Relaxed structures: Pbca ZnAs(001) on Cmcm Ta3N5(001)

2 cells of ZnAs(001) on 4 of Ta3N5(001), with [100] along [1-10]; the film is strained by +0.4% and −3.3% in the plane and +1.2% along its normal. The learned potential PET-MAD placed the film on the substrate, for up to three pairs of terminations. DFT then relaxed up to 6 Å on each side of the interface, with the rest of the substrate held and the rest of the film rigid, and the same atoms of each slab alone.

The interface (48 As, 100 N, 60 Ta and 48 Zn atoms), relaxed in r2SCAN+rVV10:
256
Lattice="-1.937 5.1202 0 -13.5591 -5.1202 0 0 0 60.48" pbc="T T F"
N -11.625 -3.101 6.593
N -9.688 2.02 6.593
N -5.814 2.02 6.593
N -1.94 2.02 6.593
Ta -13.562 -3.659 6.859
Ta -11.625 1.461 6.859
Ta -7.751 1.461 6.859
Ta -3.877 1.461 6.859
N -11.624 -0.303 7.316
N -7.75 -0.303 7.316
N -3.876 -0.303 7.316
N -1.939 4.817 7.316
Ta -11.623 -1.88 8.419
Ta -7.749 -1.88 8.419
Ta -5.812 3.241 8.419
Ta -1.938 3.241 8.419
N -13.56 -2.613 8.528
N -9.686 -2.613 8.528
N -7.749 2.507 8.528
N -3.875 2.507 8.528
N -11.621 -0.463 9.926
N -7.747 -0.463 9.926
N -3.873 -0.463 9.926
N -1.935 4.658 9.926
N -11.623 -3.133 10.33
N -9.686 1.987 10.33
N -5.812 1.987 10.33
N -1.938 1.987 10.33
Ta -13.557 -3.74 10.528
Ta -11.62 1.381 10.528
Ta -7.745 1.38 10.528
Ta -3.872 1.381 10.528
Ta -11.622 -1.369 11.74
Ta -7.748 -1.369 11.74
Ta -3.874 -1.369 11.74
Ta -1.937 3.752 11.74
N -13.559 -1.963 11.88
N -9.685 -1.963 11.88
N -5.811 -1.963 11.88
N -3.874 3.158 11.88
N -13.559 -4.639 12.348
N -11.622 0.482 12.348
N -7.748 0.482 12.348
N -3.874 0.482 12.348
Ta -13.559 -3.104 13.692
Ta -9.685 -3.104 13.692
N -11.622 -2.426 13.692
N -7.748 -2.426 13.692
Ta -7.748 2.016 13.692
Ta -3.874 2.016 13.692
N -5.811 2.694 13.692
N -1.937 2.694 13.692
N -13.559 -4.639 15.036
N -11.622 0.482 15.036
N -7.748 0.482 15.036
N -3.874 0.482 15.036
N -13.559 -1.963 15.503
N -9.685 -1.963 15.503
N -5.811 -1.963 15.503
N -3.874 3.158 15.503
Ta -11.622 -1.369 15.643
Ta -7.748 -1.369 15.643
Ta -3.874 -1.369 15.643
Ta -1.937 3.752 15.643
Ta -13.559 -3.752 16.876
Ta -11.622 1.368 16.876
Ta -7.748 1.368 16.876
Ta -3.874 1.368 16.876
N -11.622 -3.158 17.016
N -9.685 1.963 17.016
N -5.811 1.963 17.016
N -1.937 1.963 17.016
N -11.622 -0.482 17.484
N -7.748 -0.482 17.484
N -3.874 -0.482 17.484
N -1.937 4.639 17.484
N -13.559 -2.694 18.828
N -9.685 -2.694 18.828
Ta -11.622 -2.016 18.828
Ta -7.748 -2.016 18.828
N -7.748 2.426 18.828
N -3.874 2.426 18.828
Ta -5.811 3.104 18.828
Ta -1.937 3.104 18.828
N -11.622 -0.482 20.172
N -7.748 -0.482 20.172
N -3.874 -0.482 20.172
N -1.937 4.639 20.172
N -11.622 -3.158 20.639
N -9.685 1.963 20.639
N -5.811 1.963 20.639
N -1.937 1.963 20.639
Ta -13.559 -3.752 20.779
Ta -11.622 1.368 20.779
Ta -7.748 1.368 20.779
Ta -3.874 1.368 20.779
Ta -11.622 -1.369 22.012
Ta -7.748 -1.369 22.012
Ta -3.874 -1.369 22.012
Ta -1.937 3.752 22.012
N -13.559 -1.963 22.152
N -9.685 -1.963 22.152
N -5.811 -1.963 22.152
N -3.874 3.158 22.152
N -13.559 -4.639 22.62
N -11.622 0.482 22.62
N -7.748 0.482 22.62
N -3.874 0.482 22.62
Ta -13.559 -3.104 23.964
Ta -9.685 -3.104 23.964
N -11.622 -2.426 23.964
N -7.748 -2.426 23.964
Ta -7.748 2.016 23.964
Ta -3.874 2.016 23.964
N -5.811 2.694 23.964
N -1.937 2.694 23.964
N -13.559 -4.639 25.308
N -11.622 0.482 25.308
N -7.748 0.482 25.308
N -3.874 0.482 25.308
N -13.559 -1.963 25.775
N -9.685 -1.963 25.775
N -5.811 -1.963 25.775
N -3.874 3.158 25.775
Ta -11.622 -1.369 25.915
Ta -7.748 -1.369 25.915
Ta -3.874 -1.369 25.915
Ta -1.937 3.752 25.915
Ta -13.546 -3.731 27.122
Ta -11.606 1.361 27.122
Ta -7.749 1.368 27.123
Ta -3.9 1.408 27.13
N -11.622 -3.165 27.288
N -9.692 1.948 27.268
N -5.821 2 27.317
N -1.93 1.998 27.342
N -11.587 -0.502 27.73
N -7.732 -0.494 27.723
N -3.884 -0.42 27.776
N -1.911 4.669 27.767
N -9.675 -2.775 29.13
Ta -11.568 -1.994 29.143
N -7.792 2.456 29.057
N -3.914 2.619 29.058
Ta -1.957 3.187 29.141
N -13.517 -2.701 29.155
Ta -7.771 -1.994 29.157
Ta -5.915 3.236 29.216
N -11.65 -0.451 30.281
N -7.87 -0.457 30.294
N -1.959 4.677 30.586
N -4.159 -0.43 30.652
Ta -3.966 1.44 30.739
Ta -7.753 1.271 30.79
N -1.986 1.857 30.792
N -5.876 1.976 30.813
Ta -13.588 -3.697 30.878
Ta -11.598 1.241 30.904
N -9.646 1.954 31.016
N -11.552 -3.189 31.069
Zn -2.217 3.635 32.234
Zn -4.797 -0.462 32.594
Zn -11.492 -2.469 32.961
Zn -9.359 1.671 33.066
As -11.008 -0.045 33.291
As -7.066 0.363 33.309
As -3.933 2.277 33.273
As -13.836 -2.453 33.355
As -5.679 3.484 34.45
As -7.663 -1.588 34.605
As -0.805 0.791 34.743
As -12.577 1.024 34.748
Zn -14.372 -0.646 34.953
Zn -3.193 0.768 35.021
Zn -10.056 -1.589 35.058
Zn -7.472 1.963 35.081
Zn -13.383 -3.238 36.707
Zn -6.586 -0.684 36.701
Zn -11.092 0.989 36.736
Zn -4.299 3.519 36.708
As -4.804 0.99 36.92
As -11.62 -1.548 36.982
As -8.652 0.889 36.968
As -1.865 3.432 36.979
As -10.062 -2.576 38.518
As -3.283 -0.016 38.518
As -14.958 0.115 38.517
As -8.178 2.675 38.517
Zn -12.517 0.018 38.749
Zn -5.738 2.578 38.749
Zn -8.291 -0.89 38.751
Zn -1.512 1.67 38.751
Zn -11.547 -2.537 40.528
Zn -4.767 0.023 40.528
Zn -9.253 1.667 40.529
Zn -2.474 4.228 40.529
As -13.987 -2.45 40.764
As -11.031 -0.013 40.762
As -7.207 0.11 40.764
As -4.252 2.547 40.762
As -7.671 -1.683 42.325
As -0.892 0.877 42.325
As -12.566 1.009 42.327
As -5.786 3.569 42.327
Zn -10.112 -1.586 42.557
Zn -14.335 -0.678 42.568
Zn -3.333 0.974 42.557
Zn -7.555 1.882 42.568
Zn -13.374 -3.233 44.333
Zn -6.594 -0.673 44.333
Zn -11.082 0.973 44.339
Zn -4.303 3.534 44.339
As -11.599 -1.552 44.571
As -8.644 0.882 44.577
As -4.819 1.008 44.571
As -1.864 3.442 44.577
As -10.062 -2.576 46.136
As -3.283 -0.016 46.136
As -14.958 0.115 46.135
As -8.178 2.675 46.135
Zn -8.291 -0.89 46.37
Zn -12.517 0.018 46.367
Zn -1.512 1.67 46.37
Zn -5.738 2.578 46.367
Zn -11.547 -2.537 48.147
Zn -4.767 0.023 48.147
Zn -9.253 1.667 48.148
Zn -2.474 4.228 48.148
As -13.987 -2.45 48.383
As -11.031 -0.013 48.38
As -7.207 0.11 48.383
As -4.252 2.547 48.38
As -7.668 -1.692 49.925
As -0.888 0.868 49.925
As -12.57 1.03 49.922
As -5.791 3.59 49.922
Zn -10.122 -1.529 50.181
Zn -14.303 -0.71 50.188
Zn -3.342 1.031 50.181
Zn -7.524 1.85 50.188
Zn -13.17 -3.395 51.898
Zn -6.391 -0.835 51.898
Zn -11.051 1.233 51.902
Zn -4.271 3.793 51.902
As -11.615 -1.573 52.172
As -8.675 0.897 52.174
As -4.835 0.987 52.172
As -1.895 3.457 52.174
Zn -8.389 -1.233 53.35
Zn -12.809 0.208 53.36
Zn -1.609 1.328 53.35
Zn -6.03 2.768 53.36
As -10.228 -2.596 53.891
As -15.092 0.022 53.891
As -3.448 -0.036 53.891
As -8.313 2.582 53.891

The strained slab of Pbca ZnAs(001) alone (48 As and 48 Zn atoms), relaxed in r2SCAN+rVV10:
96
Lattice="-1.937 5.1202 0 -13.5591 -5.1202 0 0 0 34.56" pbc="T T F"
As -14.134 -2.539 6.84
As -11.214 -0.013 6.839
As -7.354 0.021 6.84
As -4.435 2.547 6.84
Zn -11.862 -2.32 7.391
Zn -5.082 0.24 7.392
Zn -9.364 1.323 7.394
Zn -2.585 3.884 7.394
As -7.715 -1.664 8.562
As -0.936 0.896 8.562
As -12.6 1.012 8.56
As -5.821 3.572 8.561
Zn -10.089 -1.295 8.828
Zn -14.136 -0.835 8.83
Zn -3.31 1.266 8.828
Zn -7.356 1.725 8.83
Zn -13.358 -3.267 10.533
Zn -6.578 -0.707 10.533
Zn -11.117 1.045 10.536
Zn -4.337 3.606 10.536
As -11.629 -1.525 10.811
As -8.667 0.879 10.811
As -4.849 1.035 10.811
As -1.887 3.439 10.811
As -10.075 -2.565 12.349
As -3.296 -0.004 12.349
As -14.971 0.126 12.348
As -8.191 2.687 12.348
Zn -8.304 -0.879 12.582
Zn -12.53 0.029 12.58
Zn -1.524 1.681 12.582
Zn -5.75 2.589 12.58
Zn -11.559 -2.526 14.359
Zn -4.78 0.034 14.359
Zn -9.266 1.679 14.36
Zn -2.486 4.239 14.36
As -14 -2.439 14.595
As -11.044 -0.002 14.593
As -7.22 0.121 14.595
As -4.264 2.558 14.593
As -7.684 -1.672 16.156
As -0.904 0.888 16.156
As -12.579 1.02 16.158
As -5.799 3.58 16.158
Zn -10.125 -1.575 16.388
Zn -14.348 -0.667 16.399
Zn -3.345 0.985 16.388
Zn -7.568 1.893 16.399
Zn -13.387 -3.222 18.163
Zn -6.607 -0.662 18.163
Zn -11.095 0.985 18.17
Zn -4.315 3.545 18.17
As -11.611 -1.541 18.402
As -8.656 0.893 18.408
As -4.832 1.019 18.402
As -1.877 3.453 18.408
As -10.075 -2.565 19.967
As -3.296 -0.004 19.967
As -14.971 0.126 19.966
As -8.191 2.687 19.966
Zn -8.304 -0.879 20.201
Zn -12.53 0.029 20.198
Zn -1.524 1.681 20.201
Zn -5.75 2.589 20.198
Zn -11.559 -2.526 21.978
Zn -4.78 0.034 21.978
Zn -9.266 1.679 21.979
Zn -2.486 4.239 21.979
As -14 -2.439 22.214
As -11.044 -0.002 22.212
As -7.22 0.121 22.214
As -4.264 2.558 22.212
As -7.681 -1.681 23.756
As -0.901 0.879 23.756
As -12.583 1.041 23.753
As -5.803 3.601 23.753
Zn -10.134 -1.518 24.012
Zn -14.316 -0.699 24.019
Zn -3.355 1.043 24.012
Zn -7.537 1.861 24.019
Zn -13.183 -3.384 25.729
Zn -6.403 -0.824 25.729
Zn -11.064 1.245 25.733
Zn -4.284 3.805 25.733
As -11.627 -1.562 26.003
As -8.687 0.908 26.005
As -4.848 0.998 26.003
As -1.908 3.468 26.005
Zn -8.402 -1.221 27.181
Zn -12.822 0.219 27.191
Zn -1.622 1.339 27.181
Zn -6.042 2.78 27.191
As -10.241 -2.584 27.722
As -15.105 0.033 27.722
As -3.461 -0.024 27.722
As -8.326 2.593 27.722
